Relaxed structures: Pnma PtSi(011) on P4/nbm BaAl2Te4(100)

3 cells of PtSi(011) on 2 of BaAl2Te4(100), with [01-1] along [001]; the film is strained by +1.5% and −3.2% in the plane and +0.9% along its normal. The learned potential PET-MAD placed the film on the substrate, for up to three pairs of terminations. DFT then relaxed up to 6 Å on each side of the interface, with the rest of the substrate held and the rest of the film rigid, and the same atoms of each slab alone.

The interface (20 Al, 10 Ba, 48 Pt, 48 Si and 40 Te atoms), relaxed in r2SCAN+rVV10:
166
Lattice="6.7176 0 0 0 17.0857 0 0 0 46.08" pbc="T T F"
Te 1.679 2.79 6.566
Te 5.042 5.761 6.565
Te 1.679 11.333 6.566
Te 5.042 14.304 6.565
Al 6.717 4.273 7.926
Al 6.717 12.816 7.926
Al 3.36 4.275 7.952
Al 3.36 12.818 7.952
Ba 6.716 0 8.174
Ba 6.716 8.543 8.174
Te 5.037 2.844 9.409
Te 1.68 5.702 9.409
Te 5.037 11.387 9.409
Te 1.68 14.245 9.409
Te 1.693 1.444 10.877
Te 5.026 7.101 10.874
Te 1.693 9.986 10.877
Te 5.026 15.644 10.874
Al 0 0 12.299
Al 3.359 0 12.299
Ba 0 4.271 12.299
Al 0 8.543 12.299
Al 3.359 8.543 12.299
Ba 0 12.814 12.299
Te 5.028 1.436 13.735
Te 1.69 7.107 13.735
Te 5.028 9.979 13.735
Te 1.69 15.65 13.735
Te 1.69 2.836 15.135
Te 5.028 5.707 15.135
Te 1.69 11.378 15.135
Te 5.028 14.25 15.135
Ba 0 0 16.571
Al 0 4.271 16.571
Al 3.359 4.271 16.571
Ba 0 8.543 16.571
Al 0 12.814 16.571
Al 3.359 12.814 16.571
Te 5.028 2.836 18.007
Te 1.69 5.707 18.007
Te 5.028 11.378 18.007
Te 1.69 14.25 18.007
Te 1.69 1.436 19.407
Te 5.028 7.107 19.407
Te 1.69 9.979 19.407
Te 5.028 15.65 19.407
Al 0 0 20.842
Al 3.359 0 20.842
Ba 0 4.271 20.842
Al 0 8.543 20.842
Al 3.359 8.543 20.842
Ba 0 12.814 20.842
Te 5.052 1.408 22.311
Te 1.674 7.146 22.315
Te 5.03 9.94 22.313
Te 1.682 15.68 22.312
Te 5.065 5.782 23.532
Te 1.58 11.276 23.526
Te 1.749 2.662 23.647
Te 5.085 14.366 23.617
Al 3.213 12.921 24.722
Al 0.06 4.29 24.849
Al 3.545 4.134 24.881
Al 0.006 12.798 24.996
Ba 0.024 8.583 25.513
Ba 6.623 17.053 25.468
Te 1.845 5.767 26.095
Te 4.788 11.299 26.066
Te 1.73 14.071 26.501
Te 5.25 3.064 26.561
Si 4.521 0.301 28.414
Si 4.536 6.227 28.372
Si 1.165 10.76 28.35
Si 1.177 16.621 28.503
Si 1.267 5.286 28.581
Si 4.571 11.69 28.603
Pt 5.891 4.256 29.219
Pt 2.493 12.711 29.272
Pt 2.536 1.365 29.374
Pt 5.86 15.6 29.382
Pt 2.559 7.119 29.503
Pt 5.905 9.858 29.467
Pt 6.519 7.025 29.566
Pt 3.143 9.951 29.606
Pt 6.498 1.313 29.664
Pt 3.151 4.32 29.699
Pt 6.481 12.645 29.678
Pt 3.119 15.658 29.697
Si 4.5 2.405 30.34
Si 1.135 3.177 30.274
Si 4.474 13.783 30.283
Si 1.111 14.556 30.348
Si 4.537 8.071 30.423
Si 1.159 8.906 30.413
Si 6.196 5.266 31.406
Si 2.83 11.688 31.431
Si 2.863 0.315 31.484
Si 2.89 6.011 31.55
Si 6.247 10.951 31.533
Si 6.213 16.665 31.476
Pt 0.882 1.347 32.4
Pt 4.247 4.194 32.375
Pt 0.88 7.028 32.369
Pt 4.251 9.926 32.373
Pt 0.874 12.767 32.377
Pt 4.239 15.614 32.401
Pt 1.415 4.161 32.546
Pt 4.763 12.797 32.559
Pt 1.425 15.576 32.642
Pt 4.787 1.388 32.651
Pt 4.794 7.063 32.705
Pt 1.439 9.897 32.697
Si 6.163 3.195 33.543
Si 2.795 13.773 33.548
Si 6.148 14.577 33.546
Si 2.792 2.39 33.55
Si 2.792 8.083 33.559
Si 6.157 8.875 33.561
Si 4.484 5.201 34.548
Si 4.484 10.896 34.548
Si 4.484 16.591 34.548
Si 1.111 0.374 34.553
Si 1.111 6.069 34.553
Si 1.111 11.765 34.553
Pt 5.821 1.337 35.441
Pt 2.468 4.243 35.428
Pt 5.821 7.033 35.441
Pt 2.468 9.939 35.428
Pt 5.821 12.728 35.441
Pt 2.468 15.634 35.428
Pt 3.011 1.367 35.778
Pt 6.38 4.212 35.771
Pt 3.011 7.062 35.778
Pt 6.38 9.907 35.771
Pt 3.011 12.757 35.778
Pt 6.38 15.602 35.771
Si 1.018 2.402 36.64
Si 4.377 3.18 36.634
Si 1.018 8.097 36.64
Si 4.377 8.875 36.634
Si 1.018 13.792 36.64
Si 4.377 14.57 36.634
Si 6.105 0.342 37.723
Si 2.744 5.251 37.719
Si 6.105 6.037 37.723
Si 2.744 10.946 37.719
Si 6.105 11.732 37.723
Si 2.744 16.641 37.719
Pt 4.108 1.421 38.475
Pt 0.754 4.174 38.474
Pt 4.108 7.116 38.475
Pt 0.754 9.869 38.474
Pt 4.108 12.811 38.475
Pt 0.754 15.565 38.474
Pt 1.345 1.368 38.763
Pt 4.708 4.224 38.752
Pt 1.345 7.063 38.763
Pt 4.708 9.92 38.752
Pt 1.345 12.758 38.763
Pt 4.708 15.615 38.752
Si 6.046 2.348 39.568
Si 2.69 3.246 39.56
Si 6.046 8.043 39.568
Si 2.69 8.942 39.56
Si 6.046 13.738 39.568
Si 2.69 14.637 39.56

The strained slab of Pnma PtSi(011) alone (48 Pt and 48 Si atoms), relaxed in r2SCAN+rVV10:
96
Lattice="6.7176 0 0 0 17.0857 0 0 0 25.6" pbc="T T F"
Si 4.533 0.357 7.185
Si 1.176 5.214 7.185
Si 4.533 6.053 7.185
Si 1.176 10.909 7.185
Si 4.533 11.748 7.185
Si 1.176 16.604 7.185
Pt 2.527 1.343 8.147
Pt 5.886 4.228 8.143
Pt 2.527 7.038 8.147
Pt 5.886 9.923 8.143
Pt 2.527 12.733 8.147
Pt 5.886 15.618 8.143
Pt 6.496 1.31 8.358
Pt 3.138 4.261 8.356
Pt 6.496 7.005 8.358
Pt 3.138 9.956 8.356
Pt 6.496 12.7 8.358
Pt 3.138 15.651 8.356
Si 4.504 2.392 9.088
Si 1.145 3.178 9.084
Si 4.504 8.087 9.088
Si 1.145 8.874 9.084
Si 4.504 13.782 9.088
Si 1.145 14.569 9.084
Si 2.884 0.286 10.22
Si 6.244 5.282 10.216
Si 2.884 5.982 10.22
Si 6.244 10.977 10.216
Si 2.884 11.677 10.22
Si 6.244 16.673 10.216
Pt 0.908 1.35 11.116
Pt 4.272 4.214 11.107
Pt 0.908 7.045 11.116
Pt 4.272 9.909 11.107
Pt 0.908 12.741 11.116
Pt 4.272 15.604 11.107
Pt 4.805 1.384 11.397
Pt 1.45 4.18 11.386
Pt 4.805 7.079 11.397
Pt 1.45 9.875 11.386
Pt 4.805 12.774 11.397
Pt 1.45 15.571 11.386
Si 2.815 2.385 12.289
Si 6.177 3.181 12.284
Si 2.815 8.08 12.289
Si 6.177 8.876 12.284
Si 2.815 13.775 12.289
Si 6.177 14.571 12.284
Si 1.133 0.367 13.287
Si 4.506 5.193 13.282
Si 1.133 6.062 13.287
Si 4.506 10.889 13.282
Si 1.133 11.757 13.287
Si 4.506 16.584 13.282
Pt 5.843 1.33 14.175
Pt 2.49 4.236 14.162
Pt 5.843 7.025 14.175
Pt 2.49 9.931 14.162
Pt 5.843 12.72 14.175
Pt 2.49 15.627 14.162
Pt 3.033 1.359 14.511
Pt 6.402 4.204 14.504
Pt 3.033 7.054 14.511
Pt 6.402 9.9 14.504
Pt 3.033 12.75 14.511
Pt 6.402 15.595 14.504
Si 1.04 2.394 15.374
Si 4.399 3.172 15.367
Si 1.04 8.089 15.374
Si 4.399 8.868 15.367
Si 1.04 13.785 15.374
Si 4.399 14.563 15.367
Si 6.127 0.335 16.457
Si 2.767 5.243 16.453
Si 6.127 6.03 16.457
Si 2.767 10.938 16.453
Si 6.127 11.725 16.457
Si 2.767 16.634 16.453
Pt 4.13 1.413 17.208
Pt 0.776 4.167 17.207
Pt 4.13 7.109 17.208
Pt 0.776 9.862 17.207
Pt 4.13 12.804 17.208
Pt 0.776 15.557 17.207
Pt 1.367 1.36 17.496
Pt 4.731 4.217 17.486
Pt 1.367 7.056 17.496
Pt 4.731 9.912 17.486
Pt 1.367 12.751 17.496
Pt 4.731 15.608 17.486
Si 6.068 2.34 18.301
Si 2.712 3.239 18.293
Si 6.068 8.035 18.301
Si 2.712 8.934 18.293
Si 6.068 13.731 18.301
Si 2.712 14.63 18.293
